Relaxed point defects in AgCdInS3 (Cm)

Each is one defect in a periodic cell, named by the atoms that it adds and removes. Nearby atoms may have rearranged, and its site needn't be the most stable one. Unless it was free, the lattice is the bulk crystal's, which may come from another functional.

One In vacancy (Ag10Cd10In9S30), relaxed in r2SCAN+rVV10:
59
Lattice="-5.04 0 10.6024 4.3036 -10.1893 5.2818 0 20.3786 0" pbc="T T T"
Ag 0.034 8.044 0.059
Ag 0.032 12.335 0.057
S -0.597 10.19 1.268
In 0.63 6.063 3.349
In 0.691 10.191 3.345
In 0.63 14.318 3.348
In 0.617 -2.009 3.355
In 0.617 2.011 3.355
S 0.004 8.126 4.622
S 0.004 12.255 4.623
S 0.024 4.04 4.734
S 0.023 16.341 4.733
S 0.097 0.001 4.785
Ag 4.18 -6.318 5.325
Ag 4.18 6.32 5.326
Ag -2.165 0.002 5.765
S 3.616 -4.186 6.582
S 3.616 4.187 6.582
S -3.12 6.083 6.613
S -2.427 10.191 6.646
S -3.12 14.301 6.614
S 3.446 -8.294 6.689
S 3.446 8.296 6.689
Cd 0.891 8.264 7.041
Cd 0.891 12.116 7.042
Cd 1.159 -4.139 7.071
Cd 1.285 0.001 7.119
Cd 1.16 4.139 7.072
S -0.679 10.19 7.859
S 0.426 -6.162 8.386
S 0.469 -2.055 8.357
S 0.469 2.056 8.358
S 0.426 6.163 8.385
In -1.98 -2.002 8.807
In -1.979 2.003 8.808
In -2.039 6.169 8.827
In -2.039 14.211 8.827
S -2.608 8.215 9.979
S -2.608 12.165 9.98
S -2.613 4.042 10.11
S -2.613 16.339 10.111
S -2.3 0.001 10.305
Ag 1.798 -6.149 10.548
Ag 1.759 -2.096 10.514
Ag 1.759 2.101 10.515
Ag 1.797 6.154 10.547
Ag -4.85 0 10.615
S 1.122 -8.139 11.956
S 1.121 8.143 11.956
Cd -1.431 8.179 12.161
Cd -1.43 12.202 12.161
Cd -1.281 -4.086 12.318
Cd -1.281 4.088 12.318
Cd -0.67 0.001 12.737
S -1.977 -6.133 13.631
S -1.957 -2.02 13.636
S -1.957 2.022 13.635
S -1.978 6.135 13.631
S -1.906 10.191 13.675
